Relaxed structures from a DFT study of an O vacancy near the interface of amorphous HfO2 on monolayer MoS2

They can include metastable forms and reference structures, such as a clean host or a free molecule. Learned potentials proposed many of the starting structures, and made any amorphous part.

A periodic cell (H8Hf46Mo16O95S32, charge +2), relaxed in HSE06+D3(BJ):
197
Lattice="12.6898 0 0 0 10.9897 0 0 0 19.6023" pbc="T T T"
S 7.644 1.321 1.534
S 6.054 4.062 1.54
S 9.256 4.058 1.547
S 1.315 6.809 1.542
S 7.646 6.816 1.53
S 10.835 6.805 1.524
S 2.903 9.575 1.546
S 12.431 9.572 1.527
S 1.309 1.316 1.561
S 4.468 1.323 1.557
S 10.838 1.327 1.573
S 2.886 4.057 1.575
S 12.423 4.057 1.553
S 4.456 6.827 1.57
S 6.059 9.569 1.563
S 9.241 9.578 1.555
Mo 2.891 0.406 3.1
Mo 6.063 0.409 3.089
Mo 9.228 0.413 3.081
Mo 12.419 0.391 3.096
Mo 1.307 3.144 3.11
Mo 4.483 3.151 3.097
Mo 7.651 3.156 3.068
Mo 10.834 3.162 3.103
Mo 2.889 5.894 3.096
Mo 6.067 5.897 3.072
Mo 9.236 5.901 3.063
Mo 12.419 5.898 3.076
Mo 1.317 8.642 3.071
Mo 7.645 8.641 3.074
Mo 10.844 8.641 3.054
Mo 4.479 8.655 3.094
S 1.297 1.303 4.632
S 4.483 1.32 4.636
S 7.643 1.334 4.616
S 10.806 1.313 4.63
S 2.905 4.067 4.642
S 6.077 4.075 4.614
S 9.229 4.081 4.615
S 12.416 4.088 4.631
S 1.31 6.816 4.621
S 4.49 6.813 4.613
S 7.654 6.813 4.604
S 10.816 6.815 4.588
S 9.243 9.54 4.577
S 12.424 9.532 4.595
S 2.889 9.555 4.625
S 6.073 9.563 4.632
H 8.83 10.207 6.679
H 11.295 7.316 6.898
H 9.073 3.478 7.14
H 5.732 6.485 7.23
O 2.492 1.954 7.307
O 11.935 10.612 7.301
O 12.072 2.544 7.366
O 12.13 7.442 7.361
O 9.153 10.756 7.398
Hf 10.77 1.136 7.499
O 1.633 4.731 7.643
O 6.596 6.281 7.604
O 3.736 6.58 7.622
O 5.24 3.625 7.812
O 1.829 9.59 7.821
O 8.95 2.957 7.949
O 4.266 9.973 7.904
Hf 2.708 0.327 8.317
Hf 3.624 4.671 8.313
O 11.027 4.981 8.292
Hf 1.038 2.865 8.373
Hf 12.597 9.177 8.417
O 7.626 8.903 8.483
O 6.818 0.85 8.585
Hf 0.108 5.784 8.565
Hf 3.253 8.163 8.602
Hf 6.777 2.864 8.689
Hf 6.017 10.034 8.789
O 1.34 7.432 9.056
O 0.959 1.051 9.285
Hf 7.241 6.927 9.312
O 10.419 0.674 9.4
O 9.191 6.481 9.389
O 10.75 8.809 9.434
Hf 9.174 9.951 9.374
O 5.313 8.04 9.501
O 2.9 3.247 9.624
Hf 9.661 4.452 9.581
O 7.506 4.614 9.615
O 0.491 4.208 9.895
O 3.764 5.541 10.172
O 3.154 0.209 10.262
O 0.52 9.655 10.33
O 12.189 6.53 10.421
O 5.91 2.654 10.483
O 11.022 3.188 10.604
O 3.085 8.313 10.701
O 5.831 10.539 10.671
O 8.402 2.605 10.848
O 8.487 8.518 10.856
Hf 10.234 7.334 10.999
O 8.62 10.987 11.102
Hf 1.117 0.528 11.23
O 6.492 6.284 11.176
Hf 0.897 7.878 11.179
Hf 10.173 1.557 11.256
Hf 4.605 7.008 11.315
O 10.263 5.346 11.398
Hf 6.881 1.128 11.512
Hf 2.963 4.018 11.493
Hf 6.828 4.222 11.626
Hf 12.192 4.662 11.652
Hf 4.06 10.26 11.801
O 1.513 5.469 11.932
O 11.981 0.774 12.105
O 1.794 2.305 12.1
O 11.683 8.26 12.107
O 4.889 4.281 12.327
O 5.205 8.668 12.469
O 2.147 10.333 12.495
Hf 8.241 9.336 12.745
O 4.854 0.769 12.77
O 8.229 4.723 13.039
O 9.307 7.444 13.006
O 1.558 7.941 13.014
O 6.874 2.534 13.06
O 3.771 6.586 13.136
O 9.764 1.746 13.225
O 7.233 10.966 13.245
O 12.335 3.607 13.368
O 9.966 9.899 13.394
O 12.22 6.191 13.65
O 2.782 4.076 13.682
Hf 1.789 6.12 13.994
Hf 11.167 0.424 14.088
Hf 11.083 7.999 14.052
Hf 1.343 2.634 14.163
O 6.034 6 14.203
Hf 8.563 3.08 14.304
Hf 5.041 7.803 14.334
Hf 8.075 6.343 14.41
O 7.189 8.362 14.363
Hf 1.619 9.501 14.385
Hf 5.944 0.953 14.491
Hf 4.644 4.524 14.479
O 12.266 9.677 14.464
O 1.754 0.585 14.666
O 3.57 9.147 14.828
O 4.759 2.513 15.12
O 10.024 6.223 15.132
Hf 11.59 4.834 15.184
O 12.462 1.78 15.318
O 0.954 4.605 15.327
O 10.224 3.307 15.427
O 1.327 7.589 15.356
O 7.522 1.852 15.542
O 7.835 4.59 15.515
O 3.437 5.888 15.475
O 5.697 10.348 15.634
O 10.19 0.582 15.76
O 9.998 8.755 15.822
O 2.263 2.633 16.116
O 12.002 6.562 16.445
O 5.25 7.864 16.355
O 7.864 6.998 16.464
O 5.291 4.537 16.579
Hf 7.069 8.952 16.6
O 1.645 9.711 16.62
Hf 1.288 0.755 16.713
Hf 3.89 9.548 16.848
Hf 11.244 2.119 17.016
Hf 4.23 2.487 17.105
O 11.843 4.107 17.147
Hf 10.189 7.168 17.102
O 8.086 10.584 17.097
Hf 0.828 7.764 17.246
O 3.338 0.566 17.301
Hf 1.227 4.02 17.303
Hf 7.217 5.121 17.335
Hf 10.27 10.236 17.307
O 12.075 0.162 17.373
Hf 7.754 1.598 17.523
Hf 3.798 6.022 17.455
O 1.64 5.961 17.845
O 3.06 7.951 17.787
O 5.805 1.597 17.905
O 11.618 8.509 17.913
O 0.546 2.24 17.997
O 3.254 4.035 18.042
O 7.829 3.481 18.131
O 5.648 9.533 18.122
O 9.757 1.303 18.156
O 9.176 5.709 18.208
O 8.97 8.587 18.209
O 5.673 6.109 18.499
H 5.811 10.416 18.478
H 9.553 4.945 18.651
H 5.83 6.811 19.134
H 8.883 8.522 19.163

A periodic cell (H8Hf46Mo16O95S32), relaxed in HSE06+D3(BJ):
197
Lattice="12.6898 0 0 0 10.9897 0 0 0 19.6023" pbc="T T T"
S 7.704 1.411 1.539
S 7.717 6.894 1.536
S 10.91 6.877 1.532
S 12.515 9.659 1.527
S 1.382 1.409 1.579
S 4.533 1.421 1.574
S 10.912 1.414 1.595
S 2.959 4.148 1.595
S 6.123 4.146 1.559
S 9.332 4.138 1.562
S 12.498 4.136 1.571
S 1.391 6.895 1.552
S 4.529 6.924 1.587
S 2.976 9.672 1.556
S 6.125 9.68 1.575
S 9.317 9.657 1.55
Mo 10.931 8.723 3.041
Mo 2.96 0.499 3.108
Mo 6.124 0.507 3.097
Mo 9.282 0.495 3.076
Mo 12.495 0.464 3.098
Mo 1.382 3.233 3.123
Mo 4.548 3.243 3.11
Mo 7.721 3.245 3.073
Mo 10.899 3.251 3.116
Mo 2.96 5.981 3.106
Mo 6.135 5.982 3.076
Mo 9.305 5.977 3.068
Mo 12.495 5.979 3.079
Mo 1.391 8.729 3.071
Mo 7.701 8.725 3.062
Mo 4.551 8.757 3.097
S 9.317 9.613 4.547
S 1.364 1.388 4.627
S 4.55 1.412 4.64
S 7.714 1.423 4.612
S 10.865 1.384 4.631
S 6.151 4.164 4.614
S 9.296 4.165 4.619
S 12.488 4.174 4.633
S 1.383 6.907 4.617
S 4.567 6.911 4.61
S 7.726 6.904 4.591
S 10.891 6.904 4.574
S 2.961 9.647 4.622
S 12.501 9.611 4.584
S 6.149 9.658 4.625
S 2.979 4.161 4.651
H 8.9 10.148 6.622
H 11.453 7.318 6.701
H 5.999 6.463 6.974
H 9.024 3.477 7.117
O 2.493 1.952 7.348
O 11.926 10.616 7.334
Hf 10.736 1.129 7.431
O 12.04 2.534 7.435
O 12.153 7.431 7.362
O 9.141 10.697 7.38
O 6.617 6.171 7.645
O 3.686 6.555 7.643
O 1.617 4.709 7.667
O 5.228 3.571 7.842
O 1.814 9.571 7.842
O 8.921 2.967 7.938
O 4.255 9.961 7.926
Hf 2.696 0.309 8.322
Hf 3.618 4.649 8.298
O 11.02 4.966 8.312
Hf 1.026 2.849 8.395
Hf 12.579 9.163 8.412
O 7.605 8.858 8.485
Hf 0.098 5.773 8.561
Hf 3.234 8.142 8.603
O 6.86 0.811 8.653
Hf 6.78 2.834 8.698
Hf 6.01 10.005 8.792
O 1.329 7.409 9.088
O 0.954 1.031 9.303
Hf 7.228 6.903 9.321
O 10.348 0.689 9.364
O 9.177 6.453 9.405
O 10.732 8.803 9.446
Hf 9.154 9.943 9.353
O 5.303 8.015 9.504
O 2.891 3.235 9.642
Hf 9.651 4.429 9.581
O 7.494 4.579 9.64
O 0.481 4.196 9.916
O 3.756 5.519 10.177
O 3.143 0.189 10.273
O 0.502 9.634 10.34
O 12.168 6.516 10.424
O 5.902 2.62 10.497
O 11.006 3.17 10.619
O 3.076 8.299 10.711
O 5.813 10.501 10.68
O 8.388 2.571 10.859
O 8.462 8.489 10.858
Hf 10.216 7.318 11.002
O 8.61 10.949 11.114
Hf 1.107 0.503 11.238
Hf 10.159 1.526 11.243
O 6.477 6.253 11.187
Hf 0.879 7.859 11.186
Hf 4.593 6.986 11.312
O 10.247 5.329 11.407
Hf 6.871 1.092 11.513
Hf 2.945 4.008 11.495
Hf 6.814 4.186 11.638
Hf 12.173 4.648 11.657
Hf 4.044 10.229 11.807
O 1.492 5.459 11.944
O 11.962 0.745 12.099
O 1.778 2.282 12.11
O 11.666 8.235 12.118
O 4.871 4.237 12.334
O 5.191 8.639 12.479
O 2.133 10.306 12.505
Hf 8.22 9.301 12.75
O 4.84 0.727 12.789
O 8.218 4.683 13.048
O 9.29 7.413 13.012
O 1.546 7.92 13.025
O 6.862 2.493 13.07
O 3.752 6.553 13.125
O 9.745 1.713 13.222
O 7.214 10.929 13.255
O 12.322 3.591 13.374
O 9.945 9.865 13.402
O 2.759 4.057 13.691
O 12.204 6.173 13.664
Hf 1.772 6.099 14.004
Hf 11.145 0.399 14.091
Hf 11.061 7.976 14.066
Hf 1.323 2.612 14.17
O 6.019 5.962 14.191
Hf 8.542 3.039 14.322
Hf 5.02 7.761 14.339
Hf 8.058 6.307 14.417
O 7.169 8.321 14.366
Hf 1.606 9.476 14.399
Hf 5.934 0.915 14.512
Hf 4.626 4.493 14.483
O 12.251 9.652 14.463
O 1.735 0.561 14.67
O 3.56 9.124 14.84
O 4.737 2.477 15.113
O 10.008 6.194 15.14
Hf 11.573 4.81 15.195
O 12.438 1.755 15.312
O 0.937 4.586 15.338
O 10.21 3.277 15.423
O 1.302 7.567 15.367
O 7.813 4.557 15.518
O 3.432 5.882 15.467
O 7.507 1.811 15.566
O 5.682 10.323 15.678
O 10.173 0.546 15.76
O 9.979 8.719 15.83
O 2.234 2.611 16.117
O 5.236 7.823 16.344
O 11.985 6.534 16.463
O 7.852 6.954 16.466
O 5.273 4.508 16.559
Hf 7.06 8.899 16.64
O 1.632 9.688 16.625
Hf 1.271 0.731 16.718
Hf 3.89 9.53 16.866
Hf 11.222 2.087 17.024
Hf 4.208 2.472 17.105
O 11.822 4.077 17.146
Hf 10.174 7.14 17.122
O 8.072 10.545 17.09
O 3.322 0.542 17.293
Hf 1.204 3.997 17.319
Hf 0.814 7.743 17.265
Hf 10.251 10.209 17.327
O 12.061 0.132 17.359
Hf 7.211 5.08 17.354
Hf 3.786 6.003 17.462
Hf 7.72 1.544 17.567
O 1.624 5.94 17.836
O 3.039 7.927 17.772
O 5.775 1.618 17.901
O 11.596 8.493 17.908
O 0.519 2.21 17.989
O 3.231 4.021 18.026
O 7.853 3.436 18.1
O 5.642 9.376 18.149
O 9.745 1.248 18.15
O 9.154 5.683 18.213
O 8.941 8.556 18.216
O 5.654 6.045 18.492
H 9.507 4.99 18.78
H 5.825 10.003 18.855
H 8.858 8.507 19.175
H 5.759 6.562 19.298

A periodic cell (H8Hf46Mo16O96S32), relaxed in r2SCAN+rVV10:
198
Lattice="12.6898 0 0 0 10.9897 0 0 0 19.6023" pbc="T T T"
S 1.371 1.396 1.535
S 4.52 1.402 1.539
S 7.691 1.398 1.503
S 10.894 1.404 1.53
S 6.104 4.138 1.517
S 9.305 4.126 1.511
S 12.485 4.13 1.52
S 1.377 6.886 1.513
S 7.694 6.889 1.493
S 10.892 6.875 1.476
S 12.495 9.648 1.484
S 2.964 9.655 1.523
S 6.11 9.653 1.54
S 9.301 9.665 1.506
S 2.945 4.137 1.559
S 4.511 6.906 1.551
Mo 9.291 5.976 3.039
Mo 10.902 8.715 3.023
Mo 2.944 0.483 3.103
Mo 6.117 0.487 3.088
Mo 9.285 0.492 3.062
Mo 12.472 0.468 3.078
Mo 1.362 3.22 3.108
Mo 4.538 3.228 3.102
Mo 7.704 3.232 3.06
Mo 10.89 3.235 3.085
Mo 2.947 5.973 3.099
Mo 6.122 5.976 3.068
Mo 12.474 5.973 3.06
Mo 1.373 8.719 3.061
Mo 4.537 8.733 3.096
Mo 7.704 8.719 3.054
S 1.339 1.376 4.648
S 7.704 1.409 4.631
S 10.86 1.389 4.632
S 6.137 4.154 4.636
S 9.288 4.16 4.619
S 12.464 4.164 4.643
S 1.358 6.894 4.637
S 4.549 6.892 4.638
S 7.718 6.893 4.609
S 10.868 6.891 4.583
S 2.941 9.63 4.649
S 6.139 9.638 4.647
S 9.311 9.612 4.566
S 12.473 9.608 4.597
S 4.536 1.396 4.661
S 2.958 4.144 4.669
H 9.01 10.13 6.675
H 11.228 7.439 7.003
H 9.024 3.415 7.141
O 2.478 2.028 7.215
O 12.065 2.585 7.321
H 5.657 6.545 7.255
O 11.893 10.67 7.262
O 9.144 10.812 7.343
O 12.119 7.516 7.366
Hf 10.723 1.208 7.542
O 1.599 4.769 7.602
O 6.566 6.416 7.568
O 3.723 6.627 7.614
O 5.251 3.788 7.771
O 4.298 9.779 7.811
O 8.953 2.82 7.909
O 1.896 9.769 7.957
Hf 3.091 0.509 8.308
O 5.15 1.073 8.26
Hf 1.037 2.851 8.335
Hf 3.595 4.714 8.269
O 11.004 4.988 8.326
Hf 12.647 9.291 8.397
O 7.555 9.006 8.472
Hf 6.567 2.611 8.639
Hf 0.092 5.815 8.551
Hf 3.249 8.216 8.636
Hf 5.964 10.22 8.85
O 1.302 7.495 9.039
O 7.485 0.685 9.244
O 1.02 1.109 9.289
Hf 7.194 7.07 9.274
O 10.462 0.727 9.437
O 9.097 6.438 9.38
O 10.689 8.856 9.397
Hf 9.085 10.078 9.394
O 7.46 4.41 9.542
O 2.958 3.195 9.579
Hf 9.591 4.401 9.59
O 5.288 8.098 9.59
O 0.572 4.261 9.892
O 3.69 5.557 10.148
O 3.151 0.17 10.311
O 12.178 6.551 10.422
O 0.434 9.694 10.35
O 5.933 2.548 10.512
O 11.107 3.198 10.57
O 3.043 8.286 10.762
O 8.417 8.536 10.832
O 5.777 10.582 10.785
Hf 10.201 7.361 10.918
O 8.547 2.661 11.007
O 6.489 6.229 11.101
Hf 1.15 0.517 11.184
Hf 0.871 7.924 11.166
Hf 10.299 1.575 11.317
Hf 4.606 6.962 11.307
O 8.866 10.934 11.307
Hf 7.093 1.075 11.415
Hf 2.922 4 11.435
O 10.237 5.35 11.357
Hf 6.834 4.168 11.543
Hf 12.182 4.681 11.623
Hf 4.024 10.188 11.854
O 1.497 5.446 11.95
O 1.777 2.301 12.082
O 11.625 8.261 12.113
O 12.035 0.76 12.194
O 4.867 4.272 12.269
O 5.228 8.605 12.483
O 2.059 10.245 12.486
Hf 8.247 9.304 12.751
O 6.844 2.444 13.032
O 8.189 4.686 13.024
O 9.267 7.4 12.975
O 1.491 7.89 13.029
O 4.519 0.622 13.055
O 3.744 6.563 13.146
O 7.129 10.89 13.175
O 9.8 1.699 13.297
O 12.299 3.585 13.353
O 9.944 9.836 13.513
O 12.185 6.156 13.637
O 2.772 4.031 13.669
Hf 1.779 6.079 13.984
Hf 11.049 7.946 14.046
Hf 11.173 0.359 14.134
Hf 1.315 2.599 14.13
O 6.015 5.966 14.189
Hf 8.529 3.026 14.275
Hf 5.026 7.764 14.334
Hf 5.892 0.895 14.442
Hf 4.633 4.478 14.435
Hf 8.051 6.295 14.381
O 7.186 8.329 14.388
Hf 1.596 9.458 14.378
O 12.246 9.589 14.546
O 1.7 0.544 14.661
O 3.551 9.107 14.835
O 4.784 2.515 15.125
O 9.993 6.18 15.121
Hf 11.562 4.788 15.161
O 12.438 1.768 15.339
O 0.93 4.569 15.312
O 1.366 7.538 15.375
O 7.519 1.8 15.533
O 10.181 3.28 15.456
O 7.808 4.538 15.502
O 3.427 5.825 15.473
O 5.707 10.307 15.659
O 10.177 0.544 15.807
O 9.914 8.724 15.871
O 2.259 2.602 16.098
O 11.984 6.564 16.395
O 5.245 7.809 16.362
O 7.849 6.939 16.465
O 5.286 4.513 16.596
Hf 7.086 8.905 16.582
O 1.636 9.683 16.64
Hf 1.274 0.727 16.709
Hf 3.894 9.522 16.843
Hf 11.22 2.1 17.03
Hf 4.229 2.47 17.088
Hf 10.165 7.122 17.096
O 11.828 4.1 17.151
Hf 0.819 7.739 17.239
O 8.075 10.542 17.164
O 3.338 0.538 17.289
Hf 1.221 3.994 17.282
Hf 7.197 5.081 17.319
O 12.068 0.132 17.403
Hf 3.801 5.997 17.44
Hf 10.254 10.194 17.351
Hf 7.743 1.567 17.501
O 1.619 5.934 17.842
O 3.063 7.924 17.797
O 5.796 1.579 17.912
O 11.598 8.474 17.926
O 0.54 2.224 18.004
O 3.245 4.008 18.044
O 7.822 3.45 18.141
O 5.652 9.449 18.136
O 9.743 1.29 18.19
O 9.171 5.667 18.216
O 8.939 8.514 18.241
O 5.672 6.111 18.506
H 5.845 10.319 18.518
H 9.548 4.877 18.619
H 5.833 6.931 18.99
H 8.809 8.335 19.178

A periodic cell (H16Hf92Mo32O191S64, charge +2), relaxed in HSE06+D3(BJ):
395
Lattice="12.6898 10.9897 0 -12.6898 10.9897 0 0 0 19.6023" pbc="T T T"
S -3.44 4.097 1.545
S -0.271 4.097 1.55
S -1.859 6.846 1.514
S -5.05 6.858 1.523
S 1.313 6.851 1.533
S 7.641 6.859 1.53
S -9.792 9.618 1.548
S -3.453 9.624 1.542
S -0.262 9.616 1.514
S 2.902 9.62 1.539
S -5.053 12.355 1.531
S 7.64 12.353 1.537
S -6.64 15.094 1.542
S -3.44 15.09 1.547
S 6.051 15.095 1.541
S -1.859 17.836 1.524
S 1.311 17.843 1.542
S -0.264 20.606 1.527
S 1.304 1.358 1.562
S 2.883 4.099 1.573
S 4.456 6.871 1.567
S -6.64 9.615 1.561
S 6.056 9.616 1.562
S 9.238 9.628 1.556
S -8.228 12.356 1.557
S -1.857 12.363 1.565
S 1.307 12.352 1.555
S 4.465 12.356 1.554
S 10.833 12.359 1.573
S -0.271 15.09 1.552
S 2.882 15.093 1.573
S 4.454 17.86 1.567
Mo -1.851 8.684 3.041
Mo -0.277 0.435 3.096
Mo -1.86 3.205 3.101
Mo 1.302 3.188 3.108
Mo -6.628 5.944 3.071
Mo -3.459 5.945 3.055
Mo -0.275 5.941 3.068
Mo 2.886 5.938 3.091
Mo 6.061 5.941 3.073
Mo -8.215 8.696 3.095
Mo -5.048 8.685 3.065
Mo 1.313 8.685 3.06
Mo 4.475 8.7 3.092
Mo 7.639 8.685 3.073
Mo -9.804 11.438 3.102
Mo -6.632 11.443 3.088
Mo -3.466 11.445 3.072
Mo -0.276 11.424 3.085
Mo 2.885 11.439 3.096
Mo 6.057 11.442 3.09
Mo 9.224 11.448 3.086
Mo -8.212 14.183 3.097
Mo -5.044 14.188 3.068
Mo -1.861 14.193 3.1
Mo 1.302 14.177 3.107
Mo 4.476 14.184 3.095
Mo 7.646 14.188 3.069
Mo -3.459 16.933 3.063
Mo -0.275 16.929 3.076
Mo 2.887 16.93 3.096
Mo -1.85 19.673 3.053
Mo 1.31 19.675 3.072
S 1.291 1.348 4.632
S -3.464 4.128 4.613
S -0.278 4.134 4.628
S 2.899 4.112 4.64
S -5.037 6.861 4.596
S -1.878 6.86 4.579
S 1.306 6.862 4.612
S 4.483 6.859 4.614
S 7.649 6.857 4.605
S -9.805 9.598 4.627
S -6.617 9.605 4.628
S -3.447 9.583 4.568
S -0.268 9.575 4.581
S 2.882 9.598 4.621
S 6.067 9.606 4.63
S 9.241 9.58 4.573
S -1.887 12.341 4.622
S 1.29 12.334 4.628
S 10.805 12.349 4.631
S -8.211 12.353 4.637
S -5.047 12.364 4.613
S 4.474 12.353 4.633
S 7.637 12.368 4.62
S -6.618 15.108 4.615
S -3.464 15.112 4.615
S -0.278 15.117 4.63
S 2.9 15.1 4.641
S 6.072 15.109 4.611
S -1.878 17.847 4.588
S 1.305 17.849 4.622
S 4.487 17.846 4.621
S -0.272 20.566 4.598
H 9.001 10.13 6.673
H -3.897 10.198 6.702
H -1.344 7.42 6.871
H -1.463 18.317 6.968
H -3.618 14.437 7.143
H -3.706 3.407 7.154
O -0.784 10.612 7.25
O 2.496 13.022 7.231
H 5.688 6.558 7.292
O -0.503 7.488 7.332
O 11.894 10.641 7.312
O -10.225 12.93 7.294
H 6.279 16.358 7.331
O -0.614 2.556 7.358
O -3.565 10.739 7.422
O 9.15 10.789 7.356
O -0.655 13.526 7.35
O -0.604 18.454 7.379
O -5.935 6.202 7.469
Hf -1.945 12.111 7.51
Hf 10.726 12.177 7.543
O 1.619 4.75 7.638
O 6.561 6.35 7.646
O 1.582 15.721 7.616
O 3.624 17.572 7.598
O 3.73 6.604 7.651
O -10.905 9.601 7.838
O 4.312 9.784 7.823
O -7.471 14.65 7.792
O 5.314 14.848 7.795
O 1.928 9.755 7.936
O -8.445 9.954 7.906
O 8.926 13.816 7.927
O -3.753 13.911 7.946
Hf 3.607 4.705 8.317
O -1.673 4.972 8.347
Hf -9.999 11.31 8.314
Hf 3.097 11.494 8.31
O 5.167 12.077 8.261
Hf 1.028 13.815 8.329
Hf 3.58 15.679 8.274
O -1.694 15.992 8.276
Hf 1.034 2.877 8.377
Hf 0.028 9.251 8.383
Hf -0.171 20.199 8.439
O -5.054 8.843 8.488
O 7.549 8.997 8.503
O -5.974 11.835 8.451
Hf 0.087 5.813 8.57
Hf 3.268 8.213 8.636
Hf 0.094 16.771 8.555
Hf 3.218 19.149 8.591
Hf -6.664 10.005 8.745
Hf 6.577 13.569 8.658
Hf -5.955 13.84 8.659
Hf 5.963 10.212 8.864
O 1.306 7.495 9.05
O 1.309 18.426 9.067
Hf -5.478 6.839 9.227
O 0.961 1.066 9.306
Hf 7.212 7.059 9.328
O 7.485 11.661 9.258
O 1.043 12.071 9.273
O -3.546 6.402 9.438
O -1.91 8.746 9.411
Hf -3.475 9.884 9.38
Hf 9.062 10.085 9.411
O -2.245 11.621 9.41
O 10.438 11.714 9.438
O -3.546 17.491 9.388
O -2.005 19.859 9.437
O -7.386 7.984 9.459
O 2.911 3.234 9.613
Hf -3.072 4.37 9.613
O 5.298 8.102 9.596
O 2.93 14.203 9.595
O -5.186 15.547 9.608
Hf -3.055 15.463 9.57
O 7.464 15.454 9.563
O 0.54 4.243 9.893
O 0.486 15.195 9.877
O 3.748 5.532 10.19
O 3.721 16.526 10.152
O 0.457 9.687 10.336
O -9.536 11.185 10.261
O 3.157 11.164 10.309
O -0.522 17.525 10.416
O 0.503 20.651 10.35
O -0.477 6.517 10.457
O 5.955 13.544 10.52
O -6.779 13.6 10.467
O -1.572 3.172 10.59
O -6.838 10.523 10.626
O -1.697 14.179 10.59
O 3.047 8.286 10.747
O 3.093 19.297 10.698
O 5.779 10.582 10.795
O -4.153 8.507 10.87
O 8.428 8.542 10.867
O -4.299 13.561 10.896
Hf -2.451 7.288 10.988
O 8.55 13.651 10.987
Hf -2.479 18.36 10.965
O -6.2 6.218 11.11
O -4.066 10.967 11.086
O 6.483 6.262 11.16
Hf 0.883 7.929 11.181
Hf -11.535 11.499 11.239
Hf 1.133 11.512 11.179
Hf -2.514 12.532 11.25
Hf 0.881 18.863 11.169
Hf 4.599 7.001 11.325
O 8.857 10.938 11.322
Hf 10.295 12.552 11.326
Hf 4.619 17.965 11.275
O -2.422 5.299 11.405
Hf 7.086 12.057 11.439
O -2.441 16.354 11.369
Hf 2.966 3.995 11.487
Hf -5.796 12.095 11.521
Hf 2.957 14.984 11.465
Hf -0.479 4.649 11.648
Hf 6.849 15.149 11.581
Hf -5.86 15.191 11.602
Hf -0.512 15.65 11.627
Hf -8.606 10.218 11.767
Hf 4.022 10.227 11.872
O 1.505 16.434 11.922
O 1.52 5.411 11.971
O 1.802 2.288 12.106
O -1.026 8.246 12.121
O -0.708 11.771 12.105
O 1.794 13.288 12.089
O -1.023 19.244 12.114
O -0.645 0.744 12.189
O 4.892 4.245 12.323
O 4.894 15.23 12.294
O -7.453 8.63 12.442
O 5.186 8.627 12.509
O -10.502 10.309 12.499
O 2.052 10.259 12.48
Hf -4.437 9.308 12.741
Hf 8.271 9.314 12.782
O -7.82 11.712 12.757
O -4.488 4.687 13.046
O -3.386 7.406 13.013
O 1.533 7.887 13.031
O 4.563 11.654 13.038
O 6.881 13.432 13.04
O -4.467 15.689 13.033
O -3.39 18.408 13
O 1.557 18.91 13.002
O -5.829 13.498 13.071
O 3.778 17.554 13.108
O 3.768 6.539 13.157
O -5.447 10.937 13.247
O 7.14 10.89 13.191
O -2.927 12.707 13.227
O 9.821 12.698 13.298
O -0.361 14.586 13.35
O -0.359 3.579 13.38
O -2.723 9.878 13.4
O 9.978 9.84 13.517
O -0.467 17.16 13.63
O 2.789 4.032 13.699
O -0.481 6.162 13.674
O 2.791 15.042 13.664
Hf 1.785 6.081 14.001
Hf 1.802 17.084 13.969
Hf -1.612 7.966 14.05
Hf -1.509 11.389 14.069
Hf 11.189 11.36 14.149
Hf 1.344 13.598 14.135
Hf -1.604 18.955 14.065
Hf 1.335 2.609 14.164
O -6.653 5.975 14.191
O 6.037 5.97 14.211
Hf -7.642 7.771 14.31
Hf 5.028 7.761 14.349
Hf -4.128 14.045 14.289
Hf 8.557 14.023 14.3
Hf -4.614 6.301 14.404
O -5.497 8.334 14.363
O 7.193 8.332 14.392
Hf 1.602 9.466 14.381
Hf -4.617 17.307 14.41
Hf 1.64 20.462 14.375
Hf 4.645 4.493 14.47
O -0.437 9.641 14.487
Hf -6.743 11.919 14.482
Hf 5.912 11.897 14.458
Hf 4.655 15.481 14.45
O -0.398 20.606 14.508
O -10.946 11.547 14.668
O 1.726 11.54 14.66
O -9.096 9.133 14.816
O 3.551 9.101 14.845
O -2.668 6.192 15.145
O -7.93 13.472 15.12
O 4.803 13.513 15.138
O -2.667 17.185 15.129
Hf -1.108 4.797 15.2
Hf -1.092 15.799 15.152
O 0.949 4.567 15.339
O -0.228 12.767 15.306
O 0.961 15.571 15.303
O 1.383 18.547 15.346
O -0.226 1.75 15.352
O 1.314 7.554 15.372
O -2.467 14.28 15.417
O -2.48 3.28 15.46
O -4.856 4.552 15.518
O 3.437 5.854 15.485
O -5.165 12.818 15.538
O 7.538 12.794 15.542
O -4.85 15.552 15.515
O 3.453 16.845 15.453
O -6.979 10.337 15.646
O 5.708 10.309 15.655
O -2.715 8.728 15.826
O 10.198 11.532 15.815
O -2.488 11.552 15.75
O 10.002 8.723 15.875
O 2.266 2.6 16.124
O 2.276 13.597 16.093
O -7.426 7.84 16.333
O 5.24 7.822 16.376
O -0.67 17.558 16.384
O -0.695 6.516 16.483
O -4.826 6.963 16.466
O 7.864 6.969 16.48
Hf -5.603 8.922 16.579
Hf 7.06 8.925 16.599
O -11.022 9.682 16.618
O 1.642 9.688 16.634
O -7.394 15.493 16.583
O 5.298 15.525 16.59
Hf -11.394 11.714 16.721
Hf 1.291 11.724 16.698
Hf -8.779 9.521 16.838
Hf 3.885 9.522 16.851
Hf -1.445 2.084 17.046
Hf -1.444 13.096 16.998
Hf -2.507 7.143 17.105
O -4.597 10.561 17.101
Hf -8.453 13.452 17.104
Hf 4.242 13.453 17.096
O -0.84 15.093 17.128
Hf -2.477 18.118 17.112
O -0.841 4.067 17.169
O 8.09 10.532 17.158
Hf 0.851 18.728 17.227
Hf 1.232 3.987 17.311
Hf -5.472 5.09 17.334
Hf 0.828 7.736 17.254
Hf -2.414 10.217 17.294
O -9.34 11.526 17.302
O 3.342 11.535 17.292
Hf 1.237 14.988 17.274
Hf -5.472 16.084 17.331
Hf 10.28 10.193 17.357
O -0.611 11.142 17.368
O 12.089 11.112 17.41
Hf 3.815 16.983 17.435
Hf 3.8 6 17.457
Hf -4.932 12.565 17.515
Hf 7.762 12.554 17.514
O 3.052 7.925 17.799
O 1.647 16.925 17.829
O 3.084 18.912 17.781
O 1.645 5.929 17.855
O -1.075 8.5 17.903
O -6.879 12.566 17.912
O 5.812 12.566 17.908
O -1.033 19.442 17.938
O 0.562 2.206 18.017
O 3.261 4.006 18.048
O 0.55 13.219 17.98
O 3.258 14.999 18.031
O -7.02 9.477 18.121
O 5.639 9.49 18.138
O -2.929 12.281 18.145
O -4.858 14.446 18.134
O 7.83 14.439 18.134
O -3.512 5.686 18.22
O -3.722 8.562 18.212
O 9.758 12.265 18.19
O -3.505 16.661 18.212
O 9.024 8.533 18.26
O -7.013 6.106 18.503
O 5.674 6.077 18.512
H -6.846 10.351 18.493
H 5.815 10.371 18.492
H -3.132 4.914 18.645
H -3.138 15.882 18.635
H 5.837 6.813 19.105
H -6.856 6.86 19.075
H 8.934 8.414 19.207
H -3.828 8.493 19.162
